Relaxed structures: P212121 KAs(001) on P63cm GdInO3(10-10)

2 cells of KAs(001) on 1 of GdInO3(10-10), with [010] along [1-210]; the film is strained by −4.0% and −4.7% in the plane and +3.4% along its normal. The learned potential PET-MAD placed the film on the substrate, for up to three pairs of terminations. DFT then relaxed up to 6 Å on each side of the interface, with the rest of the substrate held and the rest of the film rigid, and the same atoms of each slab alone.

The interface (32 As, 24 Gd, 24 In, 32 K and 72 O atoms), relaxed in r2SCAN+rVV10:
184
Lattice="6.3234 0 0 0 12.2973 0 0 0 57.6" pbc="T T F"
O 1.782 0.852 6.654
O 6.115 3.331 6.702
O 4.547 7.002 6.651
O 0.212 9.483 6.7
In 1.835 2.868 6.861
O 2.116 4.885 6.871
Gd 6.254 5.624 6.944
In 4.491 9.017 6.86
O 4.208 11.033 6.869
Gd 0.071 11.775 6.944
Gd 3.176 0.007 8.472
O 5.437 0.72 8.519
O 3.141 2.428 8.546
In 5.208 2.824 8.498
Gd 3.148 6.156 8.472
O 0.888 6.868 8.517
O 3.184 8.577 8.544
In 1.116 8.974 8.496
O 5.054 4.962 8.626
O 1.271 11.111 8.626
O 2.179 4.936 10.188
O 4.145 11.085 10.189
O 6.307 3.152 10.311
O 0.017 9.302 10.312
In 2.088 2.829 10.354
Gd 6.32 5.719 10.39
In 4.235 8.978 10.353
Gd 0.004 11.868 10.39
O 2.023 0.753 10.516
O 4.301 6.902 10.515
O 5.178 0.761 11.984
O 1.146 6.91 11.984
In 5.269 2.837 12.142
O 3.162 3.176 12.143
Gd 3.162 5.714 12.143
In 1.054 8.985 12.142
O 3.162 9.324 12.143
Gd 3.162 11.863 12.143
O 5.358 4.933 12.296
O 0.966 11.082 12.296
Gd 0 0.023 13.968
O 2.291 0.761 13.968
O 0 2.46 13.968
In 2.109 2.837 13.968
O 1.931 4.933 13.968
Gd 0 6.172 13.968
O 4.032 6.91 13.968
O 0 8.609 13.968
In 4.214 8.985 13.968
O 4.392 11.082 13.968
O 5.358 4.933 15.641
O 0.966 11.082 15.641
In 5.269 2.837 15.794
O 3.162 3.176 15.793
Gd 3.162 5.714 15.793
In 1.054 8.985 15.794
O 3.162 9.324 15.793
Gd 3.162 11.863 15.793
O 5.178 0.761 15.952
O 1.146 6.91 15.952
O 2.016 0.761 17.46
O 4.307 6.91 17.46
In 2.107 2.837 17.618
O 0 3.176 17.619
Gd 0 5.714 17.619
In 4.216 8.985 17.618
O 0 9.324 17.619
Gd 0 11.863 17.619
O 2.196 4.933 17.772
O 4.127 11.082 17.772
Gd 3.162 0.023 19.444
O 5.453 0.761 19.444
O 3.162 2.46 19.444
In 5.271 2.837 19.444
O 5.093 4.933 19.444
Gd 3.162 6.172 19.444
O 0.87 6.91 19.444
O 3.162 8.609 19.444
In 1.053 8.985 19.444
O 1.23 11.082 19.444
O 2.196 4.933 21.117
O 4.127 11.082 21.117
In 2.107 2.837 21.271
O 0 3.176 21.27
Gd 0 5.714 21.27
In 4.216 8.985 21.271
O 0 9.324 21.27
Gd 0 11.863 21.27
O 2.016 0.761 21.429
O 4.307 6.91 21.429
O 5.182 0.782 22.925
O 1.146 6.926 22.924
In 5.277 2.85 23.123
O 3.155 3.162 23.113
Gd 3.166 5.707 23.052
In 1.045 8.995 23.106
O 3.162 9.303 23.101
Gd 3.16 11.861 23.058
O 5.366 4.943 23.245
O 0.968 11.085 23.247
O 4.435 11.055 24.838
Gd 6.318 0.074 24.926
O 2.299 0.726 24.927
O 1.917 4.934 24.855
Gd 0.015 6.194 24.923
O 4.038 6.862 24.911
O 6.298 8.615 24.936
O 6.321 2.494 24.969
In 2.105 2.814 24.968
In 4.18 8.944 24.961
O 5.325 4.989 26.544
Gd 3.134 5.602 26.554
O 1.003 11.179 26.591
Gd 3.249 11.715 26.553
O 4.949 0.849 26.741
In 1.059 9.115 26.73
O 3.17 9.411 26.727
In 5.143 2.92 26.814
O 3.024 3.269 26.799
O 1.43 7.053 26.833
K 0.135 0.132 28.603
K 6.261 6.265 28.606
K 2.786 2.096 29.237
K 2.896 8.121 29.278
As 5.843 9.436 29.354
As 5.78 3.41 29.512
As 3.935 11.044 29.918
As 3.838 4.933 30.092
As 0.013 8.012 31.244
As 6.265 1.83 31.268
K 1.157 11.046 31.729
As 4.455 0.261 31.797
K 1.107 4.917 31.835
As 4.484 6.487 31.894
K 4.236 3.426 33.124
K 4.248 9.576 33.1
K 1.342 1.294 34.077
K 1.342 7.443 34.077
As 1.479 4.369 35.294
As 1.479 10.518 35.294
K 4.29 5.998 35.615
K 4.29 12.146 35.615
As 3.204 2.905 36.239
As 3.204 9.054 36.239
As 0.799 5.994 37.047
As 0.799 12.143 37.047
K 6.041 2.927 37.672
K 6.041 9.075 37.672
As 2.53 1.278 37.998
As 2.53 7.427 37.998
K 2.671 4.371 39.215
K 2.671 10.52 39.215
K 5.842 0.33 40.048
K 5.842 6.479 40.048
As 5.699 3.402 41.266
As 5.699 9.55 41.266
K 2.885 1.77 41.588
K 2.885 7.919 41.588
As 3.977 4.866 42.212
As 3.977 11.015 42.212
As 0.063 1.78 43.029
As 0.063 7.929 43.029
K 1.135 4.84 43.648
K 1.135 10.989 43.648
As 4.655 0.342 43.971
As 4.655 6.491 43.971
K 4.492 3.406 45.188
K 4.492 9.555 45.188
K 1.274 1.259 46.076
K 1.274 7.407 46.076
As 1.459 4.346 47.288
As 1.459 10.494 47.288
K 4.326 5.936 47.552
K 4.326 12.085 47.552
As 3.237 2.849 48.106
As 3.237 8.998 48.106
As 0.829 5.881 49.119
As 0.829 12.029 49.119
K 6.066 2.702 49.654
K 6.066 8.851 49.654
As 2.601 1.316 49.898
As 2.601 7.465 49.898
K 2.998 4.457 51.003
K 2.998 10.606 51.003

The strained slab of P212121 KAs(001) alone (32 As and 32 K atoms), relaxed in r2SCAN+rVV10:
64
Lattice="6.3234 0 0 0 12.2973 0 0 0 35.84" pbc="T T F"
K 6.119 0.187 6.578
K 6.121 6.336 6.58
As 5.708 3.341 7.648
As 5.711 9.49 7.649
K 2.852 1.933 7.932
K 2.853 8.085 7.932
As 3.926 4.908 8.423
As 3.929 11.056 8.425
As 0.024 1.794 9.445
As 0.024 7.942 9.445
K 1.117 4.859 10.024
K 1.118 11.007 10.026
As 4.559 0.305 10.262
As 4.557 6.453 10.261
K 4.382 3.396 11.479
K 4.385 9.544 11.481
K 1.329 1.254 12.365
K 1.329 7.403 12.365
As 1.466 4.329 13.582
As 1.466 10.477 13.582
K 4.277 5.957 13.903
K 4.277 12.106 13.903
As 3.191 2.865 14.527
As 3.191 9.014 14.527
As 0.786 5.954 15.335
As 0.786 12.103 15.335
K 6.028 2.887 15.96
K 6.028 9.035 15.96
As 2.517 1.238 16.286
As 2.517 7.387 16.286
K 2.658 4.331 17.503
K 2.658 10.479 17.503
K 5.829 0.29 18.335
K 5.829 6.439 18.335
As 5.686 3.361 19.554
As 5.686 9.51 19.554
K 2.871 1.73 19.875
K 2.871 7.879 19.875
As 3.964 4.826 20.5
As 3.964 10.974 20.5
As 0.05 1.74 21.317
As 0.05 7.889 21.317
K 1.122 4.8 21.935
K 1.122 10.948 21.935
As 4.642 0.302 22.259
As 4.642 6.451 22.259
K 4.479 3.366 23.476
K 4.479 9.515 23.476
K 1.261 1.219 24.363
K 1.261 7.367 24.363
As 1.446 4.306 25.575
As 1.446 10.454 25.575
K 4.313 5.896 25.839
K 4.313 12.045 25.839
As 3.224 2.809 26.394
As 3.224 8.958 26.394
As 0.816 5.84 27.407
As 0.816 11.989 27.407
K 6.053 2.662 27.942
K 6.053 8.811 27.942
As 2.588 1.276 28.186
As 2.588 7.424 28.186
K 2.985 4.417 29.29
K 2.985 10.566 29.29

The interface (32 As, 24 Gd, 24 In, 32 K and 72 O atoms), relaxed in r2SCAN+rVV10:
184
Lattice="6.3234 0 0 0 12.2973 0 0 0 57.6" pbc="T T F"
O 5.258 4.834 6.645
O 1.067 10.982 6.645
O 2.953 3.292 6.713
O 3.373 9.444 6.711
O 4.979 0.798 6.902
In 5.002 2.816 6.866
O 1.348 6.947 6.9
In 1.323 8.965 6.866
Gd 3.159 5.589 6.955
Gd 3.165 11.741 6.955
O 2.02 0.693 8.385
O 4.304 6.84 8.382
In 2.037 2.797 8.502
Gd 6.32 5.708 8.487
In 4.288 8.945 8.5
Gd 0.003 11.856 8.487
O 6.298 3.138 8.565
O 0.027 9.289 8.565
O 2.158 4.936 8.763
O 4.165 11.084 8.763
O 3.138 2.443 10.318
O 5.098 4.943 10.337
O 3.187 8.591 10.316
O 1.227 11.092 10.338
Gd 3.164 0.028 10.388
O 5.447 0.756 10.362
In 5.244 2.835 10.367
Gd 3.159 6.177 10.388
O 0.877 6.904 10.361
In 1.081 8.984 10.367
O 2.196 4.933 11.996
O 4.127 11.082 11.996
O 0 3.176 12.149
Gd 0 5.714 12.149
O 0 9.324 12.149
Gd 0 11.863 12.149
In 2.107 2.837 12.15
In 4.216 8.985 12.15
O 2.016 0.761 12.308
O 4.307 6.91 12.308
O 5.178 0.761 13.816
O 1.146 6.91 13.816
In 5.269 2.837 13.974
O 3.162 3.176 13.975
Gd 3.162 5.714 13.975
In 1.054 8.985 13.974
O 3.162 9.324 13.975
Gd 3.162 11.863 13.975
O 5.358 4.933 14.128
O 0.966 11.082 14.128
Gd 0 0.023 15.8
O 2.291 0.761 15.8
O 0 2.46 15.8
In 2.109 2.837 15.8
O 1.931 4.933 15.8
Gd 0 6.172 15.8
O 4.032 6.91 15.8
O 0 8.609 15.8
In 4.214 8.985 15.8
O 4.392 11.082 15.8
O 5.358 4.933 17.473
O 0.966 11.082 17.473
In 5.269 2.837 17.626
O 3.162 3.176 17.625
Gd 3.162 5.714 17.625
In 1.054 8.985 17.626
O 3.162 9.324 17.625
Gd 3.162 11.863 17.625
O 5.178 0.761 17.784
O 1.146 6.91 17.784
O 2.016 0.761 19.292
O 4.307 6.91 19.292
In 2.107 2.837 19.45
In 4.216 8.985 19.45
O 0 3.176 19.451
Gd 0 5.714 19.451
O 0 9.324 19.451
Gd 0 11.863 19.451
O 2.196 4.933 19.604
O 4.127 11.082 19.604
Gd 3.162 0.023 21.276
O 5.453 0.761 21.276
O 3.162 2.46 21.276
In 5.271 2.837 21.276
O 5.093 4.933 21.276
Gd 3.162 6.172 21.276
O 0.87 6.91 21.276
O 3.162 8.609 21.276
In 1.053 8.985 21.276
O 1.23 11.082 21.276
O 2.191 4.916 22.934
O 4.135 11.071 22.936
In 2.106 2.829 23.134
O 6.304 3.17 23.123
Gd 6.322 5.698 23.064
In 4.215 8.982 23.117
O 0.008 9.334 23.108
Gd 0.003 11.854 23.057
O 2.037 0.756 23.252
O 4.301 6.911 23.253
O 5.174 0.779 24.729
O 1.171 6.951 24.709
Gd 3.156 5.686 24.939
O 3.152 9.377 24.944
Gd 3.176 11.857 24.939
In 5.238 2.882 24.974
O 3.138 3.212 24.98
In 1.043 9.047 24.966
O 5.374 4.982 25.074
O 0.965 11.141 25.051
Gd 0.003 0.168 26.541
Gd 0.055 6.354 26.536
O 2.195 0.797 26.565
O 4.132 6.907 26.61
O 1.773 4.931 26.715
O 0.015 8.634 26.733
O 6.175 2.466 26.802
In 1.968 2.857 26.822
In 4.228 8.962 26.752
O 4.593 11.029 26.802
K 3.268 5.652 28.604
K 3.149 11.847 28.619
K 5.92 3.682 29.225
K 6.076 9.968 29.282
As 2.693 8.665 29.363
As 2.603 2.396 29.521
As 0.777 7.05 29.925
As 0.678 0.853 30.092
As 3.096 3.972 31.28
As 3.186 10.087 31.254
K 4.322 7.055 31.73
K 4.266 0.896 31.842
As 1.291 5.548 31.81
As 1.33 11.613 31.902
K 1.056 2.386 33.124
K 1.091 8.535 33.113
K 4.502 4.538 34.086
K 4.502 10.686 34.086
As 4.639 1.463 35.303
As 4.639 7.612 35.303
K 1.126 5.983 35.624
K 1.126 12.132 35.624
As 0.04 2.927 36.248
As 0.04 9.075 36.248
As 3.959 5.987 37.056
As 3.959 12.135 37.056
K 2.877 2.905 37.681
K 2.877 9.054 37.681
As 5.69 4.554 38.007
As 5.69 10.703 38.007
K 5.83 1.461 39.224
K 5.83 7.61 39.224
K 2.678 5.502 40.056
K 2.678 11.651 40.056
As 2.535 2.43 41.275
As 2.535 8.579 41.275
K 6.044 4.062 41.596
K 6.044 10.211 41.596
As 0.813 0.966 42.221
As 0.813 7.115 42.221
As 3.223 4.052 43.038
As 3.223 10.2 43.038
K 4.295 0.992 43.657
K 4.295 7.141 43.657
As 1.491 5.49 43.98
As 1.491 11.639 43.98
K 1.328 2.426 45.197
K 1.328 8.575 45.197
K 4.433 4.573 46.084
K 4.433 10.722 46.084
As 4.618 1.486 47.296
As 4.618 7.635 47.296
K 1.162 6.045 47.56
K 1.162 12.193 47.56
As 0.073 2.983 48.115
As 0.073 9.132 48.115
As 3.989 6.1 49.128
As 3.989 12.249 49.128
K 2.902 3.13 49.663
K 2.902 9.278 49.663
As 5.76 4.516 49.907
As 5.76 10.665 49.907
K 6.157 1.375 51.012
K 6.157 7.524 51.012

The interface (32 As, 24 Gd, 24 In, 32 K and 72 O atoms), relaxed in r2SCAN+rVV10:
184
Lattice="6.3234 0 0 0 12.2973 0 0 0 57.6" pbc="T T F"
O 6.111 2.388 6.671
O 1.763 4.905 6.662
O 0.217 8.538 6.67
O 4.56 11.054 6.659
O 2.151 0.878 6.812
In 1.828 2.886 6.824
O 4.176 7.028 6.811
In 4.498 9.035 6.824
Gd 6.288 0.131 6.92
Gd 0.037 6.282 6.922
O 5.348 4.986 8.36
Gd 3.17 5.736 8.432
O 0.976 11.136 8.359
Gd 3.153 11.885 8.433
In 5.19 2.866 8.464
O 3.13 3.252 8.506
In 1.133 9.016 8.464
O 3.194 9.402 8.507
O 5.151 0.749 8.704
O 1.173 6.899 8.706
O 2.019 0.765 10.154
O 4.304 6.914 10.153
In 2.086 2.851 10.315
O 6.301 3.185 10.272
Gd 6.323 5.702 10.347
In 4.238 8.999 10.315
O 0.024 9.335 10.272
Gd 0 11.851 10.347
O 2.185 4.951 10.462
O 4.139 11.099 10.463
Gd 3.162 0.023 12.106
O 5.453 0.761 12.106
O 3.162 2.46 12.106
In 5.271 2.837 12.106
O 5.093 4.933 12.106
Gd 3.162 6.172 12.106
O 0.87 6.91 12.106
O 3.162 8.609 12.106
In 1.053 8.985 12.106
O 1.23 11.082 12.106
O 2.196 4.933 13.778
O 4.127 11.082 13.778
In 2.107 2.837 13.932
O 0 3.176 13.931
Gd 0 5.714 13.931
In 4.216 8.985 13.932
O 0 9.324 13.931
Gd 0 11.863 13.931
O 2.016 0.761 14.09
O 4.307 6.91 14.09
O 5.178 0.761 15.598
O 1.146 6.91 15.598
In 5.269 2.837 15.755
O 3.162 3.176 15.757
Gd 3.162 5.714 15.757
In 1.054 8.985 15.755
O 3.162 9.324 15.757
Gd 3.162 11.863 15.757
O 5.358 4.933 15.909
O 0.966 11.082 15.909
Gd 0 0.023 17.582
O 2.291 0.761 17.582
O 0 2.46 17.582
In 2.109 2.837 17.582
O 1.931 4.933 17.582
Gd 0 6.172 17.582
O 4.032 6.91 17.582
O 0 8.609 17.582
In 4.214 8.985 17.582
O 4.392 11.082 17.582
O 5.358 4.933 19.254
O 0.966 11.082 19.254
In 5.269 2.837 19.408
O 3.162 3.176 19.407
Gd 3.162 5.714 19.407
In 1.054 8.985 19.408
O 3.162 9.324 19.407
Gd 3.162 11.863 19.407
O 5.178 0.761 19.566
O 1.146 6.91 19.566
O 2.016 0.761 21.074
O 4.307 6.91 21.074
In 2.107 2.837 21.232
O 0 3.176 21.233
Gd 0 5.714 21.233
In 4.216 8.985 21.232
O 0 9.324 21.233
Gd 0 11.863 21.233
O 2.196 4.933 21.386
O 4.127 11.082 21.386
Gd 3.166 0.047 23.024
O 5.448 0.779 23.028
Gd 3.159 6.191 23.015
O 0.878 6.925 23.034
O 3.139 2.471 23.082
In 5.264 2.848 23.081
O 5.11 4.939 23.073
O 3.172 8.611 23.067
In 1.056 8.997 23.066
O 1.224 11.089 23.07
O 2.174 4.919 24.673
O 4.16 11.053 24.661
In 2.074 2.801 24.944
O 6.301 3.119 24.925
Gd 0.006 5.731 24.883
In 4.203 8.941 24.936
O 6.302 9.268 24.884
Gd 0.001 11.907 24.881
O 2.064 0.716 25.047
O 4.277 6.861 25.016
O 5.013 0.809 26.487
Gd 3.174 5.596 26.514
Gd 3.204 11.698 26.52
O 1.341 6.98 26.591
O 5.294 4.957 26.717
In 1.069 9.041 26.705
O 3.185 9.368 26.711
O 1.035 11.12 26.745
In 5.114 2.865 26.768
O 3 3.251 26.774
K 0.09 0.218 28.546
K 0.026 6.271 28.598
K 2.717 2.144 29.244
K 2.971 8.167 29.284
As 5.93 9.473 29.362
As 5.744 3.393 29.481
As 3.967 11.075 29.88
As 3.83 4.967 30.064
As 0.023 8.026 31.245
As 6.249 1.853 31.268
K 1.183 11.08 31.713
As 4.455 0.261 31.781
K 1.092 4.922 31.817
As 4.487 6.491 31.879
K 4.204 3.437 33.104
K 4.256 9.584 33.095
K 1.343 1.302 34.071
K 1.343 7.451 34.071
As 1.48 4.377 35.288
As 1.48 10.525 35.288
K 4.291 6.005 35.61
K 4.291 12.154 35.61
As 3.205 2.913 36.234
As 3.205 9.062 36.234
As 0.8 6.002 37.042
As 0.8 12.151 37.042
K 6.041 2.934 37.666
K 6.041 9.083 37.666
As 2.531 1.286 37.992
As 2.531 7.435 37.992
K 2.671 4.379 39.209
K 2.671 10.527 39.209
K 5.843 0.338 40.042
K 5.843 6.487 40.042
As 5.699 3.41 41.261
As 5.699 9.558 41.261
K 2.885 1.778 41.582
K 2.885 7.927 41.582
As 3.978 4.874 42.207
As 3.978 11.022 42.207
As 0.064 1.788 43.023
As 0.064 7.937 43.023
K 1.136 4.848 43.642
K 1.136 10.996 43.642
As 4.656 0.35 43.965
As 4.656 6.499 43.965
K 4.492 3.414 45.182
K 4.492 9.563 45.182
K 1.275 1.267 46.07
K 1.275 7.415 46.07
As 1.459 4.354 47.282
As 1.459 10.502 47.282
K 4.327 5.944 47.546
K 4.327 12.093 47.546
As 3.238 2.857 48.1
As 3.238 9.006 48.1
As 0.83 5.888 49.114
As 0.83 12.037 49.114
K 6.066 2.71 49.649
K 6.066 8.859 49.649
As 2.601 1.324 49.892
As 2.601 7.472 49.892
K 2.999 4.465 50.997
K 2.999 10.614 50.997
